Relaxed point defects in Nb2TeSe3I4 (Pc)

Each is one defect in a periodic cell, named by the atoms that it adds and removes. Nearby atoms may have rearranged, and its site needn't be the most stable one. Unless it was free, the lattice is the bulk crystal's, which may come from another functional.

One interstitial H atom (HI24Nb12Se18Te6, charge +1), loosely relaxed in r2SCAN+rVV10:
61
Lattice="-7.2429 7.3635 0.1258 -4.9697 0 -13.1978 -14.4857 -7.3635 0.2516" pbc="T T T"
I -10.876 -1.243 -12.678
I -10.879 6.117 -12.577
I -18.117 -1.205 -12.507
I -9.739 2.205 -12.216
I -17.009 -5.118 -11.988
I -17.047 2.275 -12.042
Nb -12.093 1.123 -11.152
Nb -19.374 -6.217 -11.005
Nb -19.363 1.141 -10.97
Se -6.8 2.831 -10.569
Se -6.391 -0.849 -10.472
Se -13.967 2.822 -10.411
Se -14.032 -4.585 -10.275
Se -13.517 -0.894 -10.316
Se -20.781 -0.89 -10.156
Se -11.467 -0.503 -9.192
Te -11.702 3.077 -9.209
Se -11.597 6.844 -9.192
Te -19.08 -4.239 -9.056
Se -18.702 -0.514 -9.055
Te -18.983 3.069 -9
Nb -6.344 1.058 -8.687
Nb -13.487 1.036 -8.558
Nb -20.703 0.976 -8.335
I -8.973 1.622 -7.871
I -16.183 1.476 -7.837
I -16.229 -5.965 -7.643
I -7.045 -1.487 -7.068
I -14.171 -1.544 -6.909
I -21.368 -1.582 -6.748
H -2.593 -0.038 -6.523
I -5.339 1.665 -6.09
I -12.554 1.657 -5.965
I -19.665 1.585 -5.792
I -10.403 6.086 -5.246
I -17.646 -1.417 -5.012
I -10.458 -1.254 -5.041
Nb -5.963 -0.866 -4.549
Nb -13.165 -0.941 -4.339
Nb -20.283 -0.998 -4.191
Se -7.519 -2.853 -3.875
Se -7.97 0.582 -3.774
Se -7.437 4.456 -3.772
Se -14.814 -2.861 -3.67
Se -15.186 0.573 -3.652
Se -14.982 -6.757 -3.612
Se -5.888 0.926 -2.659
Te -12.444 4.472 -2.614
Te -12.533 -2.957 -2.491
Se -13.133 0.925 -2.516
Te -19.644 -2.973 -2.298
Se -20.183 0.845 -2.341
Nb -7.275 -1.138 -1.921
Nb -7.205 6.213 -1.863
Nb -14.537 -1.117 -1.749
I -9.602 -2.367 -0.94
I -9.614 5.066 -0.941
I -16.89 -2.309 -0.722
I -15.761 -6.173 -0.252
I -8.598 1.144 -0.34
I -15.839 1.181 -0.176

One interstitial H atom (HI24Nb12Se18Te6, charge -1), loosely relaxed in r2SCAN+rVV10:
61
Lattice="-7.2429 7.3635 0.1258 -4.9697 0 -13.1978 -14.4857 -7.3635 0.2516" pbc="T T T"
I -11.429 -1.715 -12.572
I -11.146 5.831 -12.589
I -18.568 -1.711 -12.425
I -16.791 -5.519 -12.097
I -16.638 1.346 -11.707
I -9.458 1.282 -11.714
Nb -19.24 -6.264 -10.977
Nb -12.139 0.988 -11.019
Nb -19.4 0.774 -10.874
Se -13.843 -4.633 -10.362
Se -6.436 -0.699 -10.369
Se -21.396 -0.685 -10.328
Se -14.189 -0.504 -10.337
Se -13.835 2.88 -10.345
Se -20.926 -4.406 -10.243
Se -12.075 -0.863 -9.218
Te -11.535 3.02 -9.186
Se -11.574 6.77 -9.152
Te -18.594 -4.343 -9.055
Te -18.864 2.892 -9.056
Se -18.458 -0.623 -8.787
Nb -6.113 1.197 -8.604
Nb -20.724 0.82 -8.443
Nb -13.49 1.149 -8.423
H -17.426 0.286 -8.24
I -8.668 1.995 -7.721
I -16.083 -5.72 -7.596
I -15.849 2.259 -7.352
I -7.13 -1.334 -7.041
I -21.548 -1.661 -6.855
I -14.623 -1.369 -6.885
I -12.127 1.325 -5.967
I -5.007 1.581 -6.025
I -19.811 1.458 -5.776
I -10.769 -2.103 -5.506
I -10.58 5.653 -5.275
I -17.871 -1.522 -5.01
Nb -13.211 -1.206 -4.462
Nb -5.917 -1.092 -4.538
Nb -20.526 -1.122 -4.272
Se -7.738 -2.872 -3.885
Se -7.727 4.356 -3.804
Se -15.039 -2.929 -3.673
Se -7.578 0.744 -3.741
Se -15.198 -6.865 -3.647
Se -14.73 0.74 -3.645
Se -5.532 0.597 -2.581
Te -5.416 4.292 -2.622
Te -12.735 -3.127 -2.512
Se -12.644 0.482 -2.543
Te -12.713 4.258 -2.53
Se -20.364 0.678 -2.401
Nb -7.364 -1.152 -1.96
Nb -7.425 6.112 -1.902
Nb -14.568 -1.13 -1.822
I -10.026 -1.688 -1.23
I -17.223 -1.609 -1.012
I -9.958 5.282 -0.979
I -8.219 1.466 -0.379
I -15.286 1.492 -0.299
I -15.697 -6.04 -0.208

One interstitial H atom (HI24Nb12Se18Te6, atomic moments summing to 0.8 μB), loosely relaxed in r2SCAN+rVV10:
61
Lattice="-7.2429 7.3635 0.1258 -4.9697 0 -13.1978 -14.4857 -7.3635 0.2516" pbc="T T T"
I -11.186 -1.526 -12.572
I -11.176 5.853 -12.549
I -18.457 -1.539 -12.435
I -16.795 1.744 -11.953
I -9.519 1.72 -11.951
I -16.769 -5.6 -11.815
Nb -12.079 1.093 -11.057
Nb -19.315 1.118 -10.986
Nb -19.332 -6.237 -10.927
Se -13.791 -4.42 -10.399
Se -6.545 -0.688 -10.39
Se -13.848 2.896 -10.35
Se -13.803 -0.706 -10.279
Se -21.109 -4.434 -10.226
Se -21.11 -0.6 -10.164
Se -11.735 -0.659 -9.149
Te -18.745 3.04 -9.072
Te -11.557 3.062 -9.144
Se -11.713 6.768 -9.128
Te -18.821 -4.27 -9.01
Se -19.024 -0.574 -9.032
Nb -6.257 1.175 -8.58
Nb -13.481 1.142 -8.453
Nb -20.793 1.246 -8.214
H -13.777 -4.472 -7.75
I -8.83 1.892 -7.693
I -16.229 -5.683 -7.574
I -16.059 1.852 -7.58
I -7.184 -1.432 -7.028
I -14.422 -1.46 -6.903
I -21.631 -1.438 -6.761
I -5.148 1.562 -6.023
I -12.353 1.529 -5.908
I -19.609 1.529 -5.687
I -10.632 -1.693 -5.27
I -10.626 5.712 -5.252
I -17.866 -1.684 -5.125
Nb -5.976 -1.097 -4.518
Nb -13.213 -1.115 -4.396
Nb -20.444 -1.105 -4.237
Se -7.732 -2.918 -3.816
Se -7.718 4.437 -3.797
Se -14.964 -2.937 -3.69
Se -7.746 0.659 -3.745
Se -14.987 -6.721 -3.599
Se -14.984 0.644 -3.634
Se -5.673 0.666 -2.62
Te -5.426 4.284 -2.59
Te -12.671 -3.078 -2.486
Se -12.913 0.655 -2.498
Te -12.681 4.29 -2.494
Se -20.165 0.659 -2.331
Nb -7.373 -1.17 -1.911
Nb -7.372 6.181 -1.888
Nb -14.613 -1.182 -1.794
I -9.929 -1.923 -1.02
I -9.926 5.414 -1.008
I -17.166 -1.935 -0.896
I -8.342 1.409 -0.358
I -15.607 1.41 -0.269
I -15.612 -5.959 -0.224
